Relaxed surfaces of OsIrZr2Sb2 (P-4m2)

Miller indices refer to the conventional cell with roughly a = 4.5 Å, c = 6.3 Å. A slab's termination, or an adsorbate's site, needn't be the most stable one. Unless it was free, the lattice is the bulk crystal's, which may come from another functional.

A (101) slab (4 Ir, 4 Os, 8 Sb and 8 Zr atoms), relaxed in r2SCAN with the first 12 atoms held:
24
Lattice="4.4867 0 0 0 7.7607 0 0 0 27.8459" pbc="T T F"
Sb 2.243 1.316 11.21
Sb 0 5.127 11.161
Os 0 2.573 12.101
Ir 2.243 6.453 12.101
Zr 2.243 3.876 13.024
Zr 0 7.734 13.008
Sb 0 2.533 14.822
Sb 2.243 6.483 14.871
Ir 2.243 3.859 15.762
Os 0 7.74 15.762
Zr 2.243 1.282 16.685
Zr 0 5.14 16.669
Sb 2.243 3.892 7.703
Sb 0 7.729 7.663
Os 0 5.171 8.419
Ir 2.243 1.276 8.475
Zr 0 2.568 9.365
Zr 2.243 6.464 9.39
Sb 2.243 3.873 18.538
Sb 0 7.719 18.495
Ir 2.243 1.27 19.414
Os 0 5.146 19.368
Zr 0 2.566 20.221
Zr 2.243 6.433 20.237

A (100) slab (3 Ir, 3 Os, 6 Sb and 6 Zr atoms), relaxed in r2SCAN with the first 6 atoms held:
18
Lattice="4.4867 0 0 0 6.3323 0 0 0 26.2167" pbc="T T F"
Os 0 0 11.987
Zr 2.243 1.597 11.987
Sb 2.243 4.792 11.987
Sb 0 1.54 14.23
Ir 2.243 3.166 14.23
Zr 0 4.735 14.23
Sb 2.243 4.783 7.398
Zr 2.243 1.535 7.598
Os 0 6.248 7.631
Ir 2.243 3.116 9.706
Zr 0 4.766 9.744
Sb 0 1.544 9.768
Sb 2.243 4.818 16.417
Zr 2.243 1.633 16.49
Os 0 6.305 16.528
Ir 2.243 3.187 18.548
Zr 0 4.754 18.609
Sb 0 1.575 18.789

A (001) slab (4 Ir, 4 Os, 8 Sb and 8 Zr atoms), relaxed in r2SCAN with the first 10 atoms held:
24
Lattice="4.4867 0 0 0 8.9734 0 0 0 27.6646" pbc="T T F"
Sb 0 2.243 12.206
Sb 0 6.73 12.206
Zr 2.243 0 12.263
Zr 2.243 4.487 12.263
Ir 2.243 2.243 13.832
Ir 2.243 6.73 13.832
Zr 0 2.243 15.402
Zr 0 6.73 15.402
Sb 2.243 0 15.458
Sb 2.243 4.487 15.458
Ir 2.243 2.243 7.785
Zr 0 2.243 9.119
Sb 2.243 4.531 9.102
Zr 0 6.73 9.096
Sb 2.243 8.929 9.102
Os 0 4.551 10.604
Os 0 8.909 10.604
Os 0 4.501 17.049
Os 0 8.96 17.049
Sb 0 6.73 18.525
Zr 2.243 0.04 18.557
Sb 0 2.243 18.58
Zr 2.243 4.447 18.557
Ir 2.243 6.73 19.892

A (112) slab (5 Ir, 5 Os, 10 Sb and 10 Zr atoms), relaxed in r2SCAN:
30
Lattice="6.3452 0 0 0 8.9643 0 0 0 24.025" pbc="T T F"
Sb 4.768 0.014 7.388
Sb 4.699 4.452 7.522
Zr 1.576 4.497 7.61
Zr 1.609 8.917 7.649
Ir 3.145 2.213 7.701
Os 3.254 6.732 7.653
Os 0.033 4.475 9.701
Zr 4.729 2.2 9.759
Sb 1.554 2.254 9.838
Sb 1.581 6.685 9.784
Zr 4.725 6.745 9.766
Ir 0.054 8.948 9.762
Sb 4.759 0.013 12.05
Os 3.17 2.227 12.013
Sb 4.759 4.442 11.975
Zr 1.588 4.478 12.007
Ir 3.172 6.71 12.013
Zr 1.588 8.941 12.018
Sb 1.554 2.201 14.187
Sb 1.581 6.734 14.241
Zr 4.729 2.255 14.266
Ir 0.054 4.471 14.263
Zr 4.725 6.674 14.259
Os 0.033 8.944 14.324
Ir 3.145 2.242 16.324
Zr 1.609 4.502 16.376
Os 3.254 6.687 16.372
Zr 1.576 8.922 16.415
Sb 4.699 0.003 16.504
Sb 4.768 4.44 16.637

A (201) slab (5 Ir, 5 Os, 10 Sb and 10 Zr atoms), relaxed in r2SCAN with the first 10 atoms held:
30
Lattice="4.4867 0 0 0 13.4359 0 0 0 25.5918" pbc="T T F"
Os 0 4.471 11.215
Zr 2.243 5.976 11.748
Sb 0 12.64 11.729
Ir 2.243 0.737 12.272
Zr 0 2.216 12.796
Sb 2.243 8.988 12.815
Os 0 10.439 13.329
Sb 0 5.173 13.844
Zr 2.243 11.945 13.863
Ir 2.243 6.706 14.387
Sb 0 0.836 7.629
Ir 2.243 2.233 8.237
Zr 0 3.77 8.718
Sb 2.243 10.564 8.781
Os 0 11.99 9.086
Zr 2.243 0.076 9.669
Sb 0 6.73 9.651
Ir 2.243 8.227 10.16
Zr 0 9.689 10.67
Sb 2.243 3.037 10.785
Sb 2.243 1.53 14.948
Zr 0 8.221 14.905
Os 0 2.959 15.392
Zr 2.243 4.488 15.936
Sb 0 11.179 15.929
Ir 2.243 12.682 16.47
Zr 0 0.721 16.921
Sb 2.243 7.428 17.125
Os 0 8.944 17.403
Zr 2.243 10.395 17.907
